Relaxed structures: Ag9In4 with Cu on 7 of 36 Ag sites

The cell and atoms relaxed within their starting symmetry. The learned potential PET-MAD chose the sites of any additives.

The crystal (Ag29Cu7In16), relaxed in r2SCAN:
{"group": "R3m", "cell": {"a": 13.826, "c": 16.909}, "sites": [["Ag", "3a", 0, 0, 0.1102], ["Ag", "3a", 0, 0, 0.3234], ["Ag", "9b", 0.0864, 0.1728, 0.7195], ["Ag", "9b", 0.0893, 0.5446, 0.0515], ["Ag", "9b", 0.1048, 0.5524, 0.5492], ["Ag", "9b", 0.1052, 0.5526, 0.7229], ["Ag", "9b", 0.2137, 0.4275, 0.7852], ["Ag", "9b", 0.2148, 0.4295, 0.2851], ["Ag", "9b", 0.2155, 0.4311, 0.9641], ["Ag", "18c", 0.0269, 0.3447, 0.1534], ["Cu", "3a", 0, 0, 0.8439], ["Cu", "9b", 0.1102, 0.5551, 0.2213], ["Cu", "9b", 0.1237, 0.0618, 0.9702], ["In", "3a", 0, 0, 0.6055], ["In", "9b", 0.0965, 0.1931, 0.2201], ["In", "9b", 0.1596, 0.0798, 0.4581], ["In", "9b", 0.2217, 0.4433, 0.4832], ["In", "18c", 0.0505, 0.348, 0.6509]]}
